Relaxed surfaces of MnCuO2 (C2/m)

Miller indices refer to the conventional cell with roughly a = 5.6 Å, b = 2.9 Å, c = 5.9 Å, beta = 104.0°. A slab's termination, or an adsorbate's site, needn't be the most stable one. Unless it was free, the lattice is the bulk crystal's, which may come from another functional.

A (100) slab with CO added as an adsorbate (1 C, 6 Cu, 6 Mn and 13 O atoms), relaxed in r2SCAN+U with the first 8 atoms held:
26
Lattice="5.7896 0 0 -0.0253 5.8689 0 0 0 20.7541" pbc="T T F"
O -0.006 3.973 5.97
O 2.888 3.973 5.97
Cu 0.001 2.248 6.516
Cu 2.895 2.248 6.517
Mn 1.439 5.098 6.454
Mn 4.334 5.097 6.454
O 0.013 0.46 6.863
O 2.908 0.46 6.863
O 1.424 4.676 8.625
O 4.316 4.677 8.624
Cu 1.44 2.917 9.099
Cu 4.323 2.92 9.097
Mn -0.023 5.856 9.131
Mn 2.87 5.857 9.134
O 1.449 1.173 9.628
O 4.344 1.176 9.618
O 5.749 5.388 11.345
O 2.867 5.386 11.363
Mn 1.436 0.734 11.813
Mn 4.335 0.745 11.793
Cu -0.003 3.612 11.836
Cu 2.862 3.608 11.808
O 2.888 1.858 12.296
O 5.778 1.858 12.318
C 1.396 4.074 13.815
O 1.423 3.406 14.733

A (100) slab with CO added as an adsorbate (1 C, 6 Cu, 6 Mn and 13 O atoms), relaxed in r2SCAN+U with the first 8 atoms held:
26
Lattice="5.7896 0 0 -0.0253 5.8689 0 0 0 20.7541" pbc="T T F"
O -0.006 3.973 5.97
O 2.888 3.973 5.97
Cu 0.001 2.248 6.516
Cu 2.895 2.248 6.517
Mn 1.439 5.098 6.454
Mn 4.334 5.097 6.454
O 0.013 0.46 6.863
O 2.908 0.46 6.863
O 1.431 4.678 8.634
O 4.326 4.679 8.634
Cu 1.417 2.899 9.003
Cu 4.352 2.901 9.007
Mn -0.025 5.857 9.131
Mn 2.869 5.844 9.154
O 1.437 1.179 9.591
O 4.334 1.18 9.589
O 5.753 5.542 11.432
O 2.854 5.512 11.451
Mn 1.447 0.925 11.773
Mn 4.304 0.922 11.77
Cu 5.752 3.781 11.833
O 2.873 2.102 12.133
O 5.768 2.039 12.269
Cu 3.181 3.962 12.637
C 3.707 4.198 14.341
O 4.09 4.296 15.408

A (100) slab with CO added as an adsorbate (1 C, 6 Cu, 6 Mn and 13 O atoms), relaxed in r2SCAN+U with the first 8 atoms held:
26
Lattice="5.7896 0 0 -0.0253 5.8689 0 0 0 20.7541" pbc="T T F"
O -0.006 3.973 5.97
O 2.888 3.973 5.97
Cu 0.001 2.248 6.516
Cu 2.895 2.248 6.517
Mn 1.439 5.098 6.454
Mn 4.334 5.097 6.454
O 0.013 0.46 6.863
O 2.908 0.46 6.863
O 1.429 4.688 8.631
O 4.323 4.69 8.63
Mn 2.891 0.002 9.129
Mn 5.787 0.001 9.128
Cu 1.433 2.932 9.119
Cu 4.327 2.935 9.116
O 1.435 1.182 9.627
O 4.33 1.185 9.622
O 2.858 5.404 11.373
O 5.742 5.405 11.372
Mn 1.427 0.753 11.816
Mn 4.322 0.766 11.794
Cu 2.861 3.62 11.771
Cu 5.765 3.623 11.779
O 2.872 1.885 12.295
O 5.767 1.884 12.296
C 1.386 4.189 14.021
O 1.389 3.458 14.885

A (100) slab with H2O added as an adsorbate (6 Cu, 2 H, 6 Mn and 13 O atoms), relaxed in r2SCAN+U with the first 8 atoms held:
27
Lattice="5.7896 0 0 -0.0253 5.8689 0 0 0 20.7541" pbc="T T F"
O -0.006 3.973 5.97
O 2.888 3.973 5.97
Cu 0.001 2.248 6.516
Cu 2.895 2.248 6.517
Mn 1.439 5.098 6.454
Mn 4.334 5.097 6.454
O 0.013 0.46 6.863
O 2.908 0.46 6.863
O 1.43 4.686 8.63
O 4.324 4.694 8.631
Mn 0.002 0.005 9.126
Mn 2.889 0.002 9.132
Cu 1.433 2.93 9.125
Cu 4.329 2.941 9.13
O 1.439 1.179 9.626
O 4.33 1.187 9.626
O 2.867 5.386 11.378
O 5.742 5.394 11.366
Cu 2.891 3.594 11.73
Cu 5.744 3.604 11.709
Mn 4.327 0.761 11.781
Mn 1.424 0.725 11.873
O 2.884 1.879 12.327
O 5.76 1.89 12.285
H 1.872 4.796 13.981
O 1.495 5.68 14.089
H 2.227 0.345 14.471

A (100) slab (6 Cu, 6 Mn and 12 O atoms), relaxed in r2SCAN+U with the first 8 atoms held:
24
Lattice="5.7896 0 0 -0.0253 5.8689 0 0 0 20.7541" pbc="T T F"
O -0.006 3.973 5.97
O 2.888 3.973 5.97
Cu 0.001 2.248 6.516
Cu 2.895 2.248 6.517
Mn 1.439 5.098 6.454
Mn 4.334 5.097 6.454
O 0.013 0.46 6.863
O 2.908 0.46 6.863
O 1.428 4.692 8.631
O 4.323 4.693 8.631
Mn 2.892 0.004 9.129
Mn 5.787 0.004 9.128
Cu 1.432 2.939 9.128
Cu 4.327 2.94 9.132
O 1.435 1.186 9.623
O 4.33 1.185 9.625
O 2.852 5.411 11.392
O 5.747 5.411 11.392
Cu 2.867 3.622 11.737
Cu 5.755 3.622 11.738
Mn 1.427 0.774 11.799
Mn 4.321 0.774 11.8
O 2.871 1.897 12.285
O 5.767 1.898 12.284
